Relaxed structures: amorphous Hf56Al37Si7 oxide

A learned potential made each cell by melting and quenching, and DFT then relaxed it at 0 K.

A cell of the glass, with its volume free (Al14Hf20O65Si2), relaxed in r2SCAN+rVV10:
101
Lattice="10.5913 0 0 0 10.5913 0 0 0 10.5913" pbc="T T T"
Hf 0.494 6.847 0.04
O 7.776 4.683 0.076
O 9.113 7.504 0.267
Hf 6.09 8.667 0.332
O 7.119 1.419 0.352
O 0.745 2.198 0.521
Al 8.055 2.952 0.608
O 4.569 10.317 0.621
O 6.571 6.79 0.746
Hf 5.769 4.898 0.769
O 10.108 5.301 0.938
Al 8.407 6.138 0.988
O 1.906 10.349 0.964
Hf 5.264 1.622 1.339
O 9.673 9.504 1.61
Hf 0.511 3.786 1.784
O 1.389 7.282 1.809
Hf 0.009 0.772 1.873
O 9.213 2.685 1.923
O 6.682 3.282 1.96
O 6.787 9.474 2.019
O 2.213 4.738 2.13
O 3.701 2.452 2.228
O 4.781 5.232 2.409
O 4.436 8.068 2.462
Hf 2.395 8.967 2.51
O 8.221 6.292 2.698
Al 8.361 9.609 2.773
O 6.087 1.051 3.129
O 0.899 2.296 3.148
Al 3.562 4.103 3.107
O 8.91 0.611 3.271
Al 1.68 6.161 3.27
O 1.118 10.388 3.329
O 3.671 10.373 3.443
Hf 7.724 2.228 3.546
Al 4.672 6.649 3.611
O 0.285 5.098 3.665
Hf 5.531 9.638 3.758
Hf 2.509 1.374 3.913
Si 7.807 5.67 4.071
O 1.898 7.825 4.12
O 3.225 5.751 4.235
O 7.629 8.947 4.234
O 8.306 4.135 4.277
O 6.192 5.918 4.393
O 3.517 3.061 4.566
O 4.702 8.068 4.944
O 9.823 2.112 5.448
Hf 10.375 4.196 5.382
O 8.346 6.443 5.416
O 7.075 2.018 5.479
O 5.616 10.433 5.637
Al 8.135 8.196 5.679
O 1.972 0.937 5.787
Hf 2.786 7.949 5.935
O 1.603 3.81 6.16
Al 3.419 3.542 6.267
O 1.08 9.01 6.326
Hf 0.009 0.297 6.351
O 5.116 4.311 6.396
O 0.204 5.932 6.402
Hf 6.189 5.982 6.521
Al 8.383 2.394 6.628
O 9.331 9.024 6.586
Al 5.838 1.323 6.653
O 6.92 7.897 6.875
O 9.038 3.971 7.042
O 3.426 9.577 6.982
O 4.133 1.954 7.082
O 4.484 6.96 7.166
Hf 5.366 9.074 7.25
Al 2.738 0.653 7.476
O 8.939 0.921 7.476
Hf 0.002 7.67 7.465
O 2.038 7.047 7.639
O 6.762 2.425 7.908
O 0.916 0.794 8.035
O 3.282 4.298 7.974
Hf 1.296 4.859 8.012
O 6.143 0.109 8.068
O 6.952 5.088 8.151
Hf 5.208 3.775 8.47
Al 8.68 4.531 8.724
O 0.642 3.296 8.77
O 10.005 5.862 8.824
Hf 7.748 0.828 9.131
Hf 3.567 6.924 9.07
O 3.163 0.444 9.186
O 5.117 8.359 9.19
O 0.112 8.493 9.328
Al 0.096 1.803 9.442
O 8.87 2.788 9.553
O 4.82 5.5 9.697
O 1.985 5.801 9.814
O 7.647 9.459 9.91
O 9.706 0.412 10.138
O 2.858 8.429 10.297
O 5.175 3.095 10.403
Al 9.38 9.216 10.417
Si 3.077 10.065 10.422

A cell of the glass, with its volume free (Al12Hf20O64Si3), relaxed in r2SCAN+rVV10:
99
Lattice="10.4658 0 0 0 10.4658 0 0 0 10.4658" pbc="T T T"
O 10.078 1.019 0.036
O 7.061 4.649 0.033
O 2.447 1.782 0.392
Al 5.934 10.032 0.507
O 7.835 10.331 0.649
O 9.998 5.468 0.69
O 1.537 7.186 0.963
O 1.508 10.015 1.029
Hf 8.694 4.023 1.104
O 0.335 3.207 1.162
O 6.392 6.872 1.16
Hf 10.007 9.577 1.219
Hf 4.339 2.215 1.273
Hf 1.427 5.145 1.329
O 3.528 5.836 1.362
Hf 3.549 7.85 1.661
O 5.229 9.088 1.848
O 5.864 1 1.877
Hf 1.342 1.615 2.167
O 2.705 3.634 2.269
O 8.129 8.706 2.509
O 8.376 2.624 2.575
O 5.397 3.519 2.605
O 7.931 5.115 2.627
O 10.137 0.604 2.704
O 3.096 1.212 3.078
Hf 4.118 4.915 3.091
Hf 6.981 6.866 3.054
O 0.06 8.558 3.059
O 4.779 6.874 3.206
O 1.28 5.779 3.42
Hf 6.399 10.227 3.398
O 2.772 8.191 3.567
O 0.634 2.606 3.894
Hf 7.053 3.656 3.885
Al 1.203 7.512 3.909
Si 9.08 8.63 3.851
Hf 9.263 1.648 4.219
O 6.903 1.507 4.391
O 6.507 8.379 4.38
O 6.231 5.53 4.507
O 8.89 7.191 4.526
O 4.681 9.978 4.452
O 8.638 10.019 4.613
Al 3.448 0.697 4.732
Hf 1.235 4.254 4.85
O 8.833 3.559 4.913
O 3.316 4.623 4.925
Hf 4.6 8.021 4.926
O 0.702 7.858 5.597
O 5.919 3.538 5.72
O 2.117 0.064 5.756
O 4.321 1.766 5.807
O 10.179 1.054 6.117
O 0.057 5.15 6.072
Al 3.831 3.425 6.215
Al 6.176 1.806 6.299
O 2.026 2.956 6.279
Al 9.651 6.83 6.277
O 3.267 8.061 6.434
Al 1.782 8.931 6.541
O 8.148 5.784 6.571
Al 1.329 1.385 6.687
O 7.962 2.011 6.659
Hf 6.188 5.38 6.69
O 5.5 7.262 6.719
O 6.391 10.438 6.698
Hf 8.424 10.428 6.775
Hf 8.848 3.865 6.973
O 8.874 8.458 7.059
O 4.301 4.44 7.567
O 7.11 4.16 8.037
O 3.887 9.997 8.03
O 10.284 6.72 8.144
O 5.78 1.9 8.193
Al 5.507 0.17 8.294
Hf 4.338 7.951 8.317
O 1.487 9.063 8.299
O 1.668 1.319 8.419
O 10.024 3.364 8.47
O 2.875 6.508 8.645
O 8.451 0.22 8.681
Al 8.945 7.794 8.707
Al 3.772 4.937 9.228
O 7.603 6.926 9.224
Al 6.361 3.204 9.323
O 5.946 9.222 9.323
O 5.184 6.168 9.366
Hf 1.222 7.381 9.398
Hf 0.93 2.762 9.669
Hf 2.69 10.447 9.695
O 2.1 4.418 9.895
Si 8.499 0.95 10.091
O 9.878 8.462 10.054
O 7.778 2.394 10.198
O 4.738 3.506 10.179
Si 6.608 6.189 10.198
O 3.371 8.538 10.182
O 4.577 0.645 10.307

A cell of the glass, with its volume free (Al14Hf20O65Si2), relaxed in r2SCAN+rVV10:
101
Lattice="10.5016 0 0 0 10.5016 0 0 0 10.5016" pbc="T T T"
Al 0.439 4.839 0.007
O 6.663 10.334 0.029
O 6.834 2.938 0.5
Al 4.063 7.998 0.508
Hf 0.441 7.926 0.645
O 2.358 8.473 0.605
O 9.02 8.582 0.887
Hf 2.73 0.05 0.981
Hf 8.79 2.937 1.009
O 0.532 10.363 1.042
Al 2.112 3.075 1.076
O 0.307 3.387 1.122
O 3.949 6.312 1.071
O 10.473 6.034 1.226
O 4.475 1.027 1.448
O 7.138 6.558 1.424
O 3.779 3.541 1.694
Al 5.885 10.427 1.651
O 8.919 1.039 1.821
O 4.618 9.057 1.89
Al 8.027 7.925 2.137
O 1.852 1.883 2.462
Al 5.033 2.459 2.458
O 8.799 4.286 2.573
O 6.934 9.24 2.65
O 6.428 1.27 2.828
Hf 3.982 5.345 2.847
O 5.747 4.089 2.915
O 1.948 4.729 2.91
O 0.738 7.586 2.85
O 2.1 9.826 2.886
Hf 0.318 0.574 2.975
Hf 0.052 5.36 3.15
Hf 7.216 5.353 3.347
O 8.674 6.944 3.465
O 9.454 9.513 3.52
Si 1.924 8.384 3.625
O 5.602 6.618 3.711
O 3.241 7.437 3.663
Hf 7.878 0.366 3.843
Hf 5.044 8.51 3.822
O 4.203 1.987 4.093
O 9.452 1.543 4.271
Hf 2.281 2.966 4.297
O 3.668 4.547 4.691
O 0.456 3.771 4.762
O 1.362 1.026 4.882
O 0.064 6.217 5.018
Hf 9.712 8.056 5.031
O 6.267 9.74 5.02
O 3.842 9.756 5.002
O 7.672 4.664 5.114
O 1.315 8.81 5.088
Hf 4.933 0.971 5.596
O 7.098 1.23 5.734
Al 10.347 1.185 5.883
O 7.955 7.947 6.019
O 9.389 10.097 6.016
Al 0.409 4.874 6.127
Al 2.34 10.065 6.109
Hf 7.562 3.155 6.291
O 2.565 3.036 6.365
O 5.485 3.118 6.561
Hf 3.966 4.549 6.628
O 1.931 5.546 6.843
Hf 7.516 9.652 6.756
O 9.362 2.264 6.861
O 4.879 6.365 6.864
O 3.493 0.753 6.968
O 10.419 7.975 7.096
O 0.957 0.332 7.256
O 9.643 4.857 7.331
O 2.829 8.624 7.314
Al 10.239 9.614 7.788
Hf 1.55 7.146 7.884
Hf 4.569 7.854 8.03
O 5.804 9.604 7.957
Hf 2.475 2.138 8.271
O 7.606 3.433 8.263
O 8.592 10.012 8.45
O 0.826 3.087 8.486
Al 9.554 3.075 8.474
O 3.826 3.791 8.664
Al 9.191 5.833 8.711
O 5.22 1.435 8.94
O 7.798 6.712 9.024
O 3.214 6.729 9.084
Hf 5.945 3.253 9.293
O 0.322 6.443 9.388
O 0.227 9.171 9.44
Si 5.472 10.428 9.39
O 9.256 1.81 9.788
O 9.318 4.399 9.842
O 5.517 5.135 9.883
O 5.456 7.759 9.9
O 4.051 9.778 9.905
Al 3.699 5.253 10.05
O 2.396 1.701 10.316
Al 6.625 6.486 10.254
Hf 9.211 10.405 10.411
O 2.156 4.565 10.495

A cell of the glass, with its volume free (Al12Hf19O62Si3), relaxed in r2SCAN+rVV10:
96
Lattice="10.3814 0 0 0 10.3814 0 0 0 10.3814" pbc="T T T"
O 4.782 1.416 0.094
O 7.597 1.37 0.1
O 2.966 5.355 0.224
O 2.456 2.607 0.636
O 5.762 6.451 0.581
O 6.437 9.274 0.552
Al 7.171 7.602 0.738
Si 3.259 1.106 0.756
Hf 1.409 6.425 0.848
Al 9.008 0.398 0.914
O 0.11 1.388 0.961
O 9.017 8.911 1.045
O 4.81 3.97 1.224
Hf 6.243 2.549 1.299
O 4.018 9.807 1.283
O 2.301 8.156 1.508
O 7.516 4.195 1.645
Al 3.075 4.179 1.742
O 1.073 4.463 1.918
Si 5.553 9.805 1.859
O 7.796 6.689 2.132
O 2.44 0.758 2.199
Hf 9.295 5.016 2.299
O 0.022 6.834 2.311
O 5.924 0.892 2.414
Hf 1.03 2.384 2.448
Hf 5.992 5.498 2.402
O 3.767 5.647 2.683
O 8.71 0.273 2.761
Al 2.461 9.403 2.813
O 9.473 3.007 2.94
O 5.657 8.618 2.902
Hf 9.467 8.457 3.116
O 2.909 3.071 3.199
O 5.915 3.609 3.443
O 0.753 9.595 3.35
O 3.064 8.383 4.115
O 9.037 5.343 4.195
Hf 8.9 1.555 4.282
O 5.875 6.381 4.252
Hf 3.554 6.518 4.416
O 7.944 8.171 4.399
O 0.584 1.708 4.521
Al 6.149 8.249 4.516
Al 3.18 2.213 4.712
O 2.836 0.519 4.866
Si 6.069 3.156 4.961
O 7.093 1.894 5.114
O 10.31 8.181 5.175
O 1.847 5.983 5.273
Hf 1.076 10.159 5.382
O 4.802 2.252 5.518
O 6.486 9.731 5.518
O 9.3 0.106 5.657
O 2.208 3.184 5.807
O 4.271 5.084 5.815
O 6.719 4.312 5.934
Hf 8.754 4.93 6.03
O 4.967 7.633 5.963
O 9.38 3.032 6.146
Al 5.826 0.821 6.233
Al 5.8 5.944 6.208
Hf 8.303 8.869 6.3
Al 0.696 2.559 6.427
O 7.597 6.684 6.597
Hf 0.947 7.215 6.593
O 1.974 8.991 6.82
Hf 2.734 4.663 7.073
O 0.008 5.495 7.161
O 0.888 1.031 7.276
Hf 3.797 8.481 7.354
O 4.683 10.33 7.361
O 9.708 8.095 7.614
O 2.746 6.662 7.652
O 6.653 1.424 7.761
O 1.148 3.487 8.102
O 5.72 6.005 8.122
O 7.224 9.206 8.107
O 8.292 4.703 8.254
O 3.927 3.894 8.353
Al 7.433 6.292 8.356
Hf 7.739 2.709 8.817
Al 10.146 4.554 8.754
Hf 5.891 10.258 9.054
Hf 0.813 1.564 9.3
O 4.251 8.707 9.284
O 9.774 0.045 9.444
O 9.628 2.93 9.438
Hf 9.783 8.435 9.538
Hf 4.795 4.984 9.711
O 8.063 7.216 9.66
O 1.352 8.008 9.7
O 6.34 3.605 9.758
O 2.378 0.27 9.959
O 10.313 5.74 10.049
Al 2.841 8.925 10.371

A cell of the glass, with its volume free (Al14Hf20O65Si2), relaxed in r2SCAN+rVV10:
101
Lattice="10.5413 0 0 0 10.5413 0 0 0 10.5413" pbc="T T T"
O 2.714 6.971 0.44
Al 3.849 1.189 0.529
O 0.591 9.347 0.533
Hf 8.47 5.676 0.638
Hf 2.595 9.068 0.55
O 2.185 0.683 0.836
Hf 8.262 2.448 0.794
Al 9.495 8.794 0.753
O 9.595 7.118 1.11
O 1.179 4.594 1.213
O 9.916 1.363 1.413
O 4.361 4.891 1.52
O 6.531 3.449 1.619
O 9.278 4.039 1.595
O 6.716 6.349 1.709
O 4.272 8.859 1.659
O 4.945 0.93 1.854
Hf 2.697 5.793 2.138
Al 5.454 7.621 2.095
O 8.876 9.477 2.237
O 7.732 1.501 2.551
Al 0.317 3.962 2.705
Al 6.041 1.933 2.831
Al 9.252 0.587 2.937
O 1.882 7.764 2.948
O 6.287 8.917 2.944
Al 4.901 10.077 2.968
Hf 5.837 4.997 3.24
O 4.348 6.743 3.182
O 4.98 3.142 3.424
O 2.192 4.198 3.38
O 0.441 10.481 3.408
Al 0.613 8.777 3.686
O 10.34 2.527 3.836
O 10.174 5.054 3.908
Hf 8.039 8.588 3.879
O 9.804 7.651 3.977
O 2.773 1.785 4.075
O 3.576 9.746 4.128
O 5.696 0.706 4.244
Al 1.087 1.359 4.196
Al 3.523 3.405 4.335
O 7.254 4.204 4.546
O 7.002 6.771 4.465
O 8.542 10.514 4.531
Hf 3.144 7.896 4.831
O 4.641 4.934 4.893
Al 0.245 6.43 4.877
O 2.024 6.073 5.106
Hf 9.078 3.964 5.328
O 1.068 8.358 5.397
Hf 3.543 0.695 5.699
O 4.825 7.581 5.738
Hf 7.012 0.428 5.843
Si 6.392 7.428 5.833
O 7.167 8.864 5.786
O 1.332 0.852 5.86
O 4.165 2.748 6.042
O 9.968 5.62 6.237
O 6.927 2.364 6.3
Hf 5.79 4.12 6.359
O 2.982 9.333 6.609
O 9.563 2.528 6.739
Al 2.298 5.294 6.652
O 5.245 0.105 6.779
O 1.743 3.633 6.978
O 7.937 4.439 7.187
O 6.862 6.694 7.209
O 3.946 5.067 7.352
Hf 0.741 1.856 7.48
Hf 1.08 8.731 7.481
O 1.842 6.713 7.622
O 7.891 0.471 7.779
O 3.052 1.183 7.786
O 9.861 7.896 7.758
Hf 9.039 6.125 8.009
Hf 7.839 2.618 8.233
Hf 3.486 3.12 8.249
O 4.676 7.786 8.249
O 5.62 3.393 8.338
Hf 4.258 9.71 8.252
O 0.547 0.018 8.385
Al 6.278 7.301 8.865
Hf 3.299 6.563 9.064
O 2.451 8.659 9.092
O 6.452 9.184 9.083
Si 7.535 10.389 9.269
O 1.314 2.526 9.438
O 2.581 4.688 9.412
O 9.406 2.111 9.499
O 10.075 5.146 9.456
O 7.835 6.77 9.559
O 5.283 6.004 9.745
O 6.999 1.26 9.968
O 7.558 3.977 9.965
Al 0.987 4.242 10.031
O 8.846 9.872 10.067
O 4.086 10.294 10.11
O 4.126 2.668 10.226
Hf 0.381 0.781 10.343
Hf 5.496 4.144 10.499

A cell of the glass, with its volume free (Al12Hf20O64Si3), relaxed in r2SCAN+rVV10:
99
Lattice="10.5096 0 0 0 10.5096 0 0 0 10.5096" pbc="T T T"
O 9.171 5.76 0.077
O 0.473 7.62 0.091
Al 1.716 8.941 0.266
Hf 7.705 2.795 0.435
O 0.717 10.388 0.712
O 6.841 10.165 1.02
O 3.724 2.493 1.07
O 9.61 3.488 1.136
O 7.548 7.465 1.056
Hf 5.041 0.633 1.278
O 3.461 6.041 1.564
Hf 9.549 7.049 1.592
O 6.628 2.26 2.05
O 2.226 8.686 2.071
O 9.275 1.317 2.248
Si 10.337 2.714 2.438
O 9.261 8.854 2.371
Al 2.202 6.966 2.503
O 4.91 9.303 2.472
O 1.085 1.629 2.602
Hf 6.843 8.713 2.568
Hf 0.174 10.239 2.7
O 1.049 3.945 2.808
O 3.679 0.826 2.922
O 0.587 6.528 2.921
Hf 2.798 2.664 3.017
O 8.715 5.783 3.032
Al 4.547 5.853 2.967
O 6.037 6.688 3.079
Al 3.319 9.645 3.423
O 4.5 4.141 3.5
O 7.355 10.397 3.638
Hf 7.795 1.768 3.651
O 9.386 3.209 3.741
O 3.19 6.568 3.91
Hf 10.223 5.023 4.247
Al 7.457 6.273 4.23
O 1.618 9.873 4.152
O 7.507 8.045 4.528
O 9.813 10.439 4.64
O 5.947 2.281 4.817
Si 5.431 3.815 4.846
O 2.567 2.497 4.927
O 6.635 4.867 4.966
O 3.74 8.878 5.021
O 8.941 6.107 5.472
Hf 8.129 9.677 5.549
O 1.315 5.516 5.621
O 8.117 1.405 5.667
Hf 2.826 7.181 5.79
O 6.115 10.056 5.884
Hf 0.747 10.066 6.042
O 4.457 4.021 6.159
O 9.676 3.729 6.323
Al 4.933 8.912 6.304
Al 6.433 1.293 6.405
O 4.848 7.086 6.404
O 2.504 0.342 6.666
O 1.396 8.212 6.719
Hf 3.128 2.28 6.766
O 9.582 8.987 6.789
Si 1.485 5.09 7.195
O 4.915 1.472 7.29
Hf 8.739 5.287 7.255
Hf 8.953 2.136 7.505
O 6.965 2.834 7.501
O 2.842 5.97 7.535
O 1.804 3.583 7.636
Hf 4.929 5.438 7.628
O 7.546 0.325 7.698
O 0.02 0.909 7.654
O 6.844 5.523 7.9
O 4.155 9.093 7.888
O 0.267 5.742 8.089
Al 2.957 10.307 8.351
O 8.683 7.025 8.473
Hf 10.406 8.062 8.467
Al 5.636 2.471 8.584
O 2.988 1.465 8.806
O 4.404 3.73 8.796
O 9.079 3.795 8.801
O 1.442 9.654 9.027
O 6.42 8.438 9.354
O 4.887 6.389 9.508
Al 4.643 8.499 9.521
O 9.406 9.508 9.469
Al 0.068 0.587 9.628
Hf 7.548 10.172 9.587
O 8.853 1.423 9.761
Hf 2.773 2.987 9.946
Hf 7.239 6.404 9.875
O 6.193 1.596 9.992
O 0.83 2.452 10.029
Hf 10.507 4.391 10.012
O 2.052 4.939 10.114
O 3.035 7.882 10.109
Al 3.299 6.188 10.33
O 4.181 10.113 10.294
O 6.853 4.469 10.48
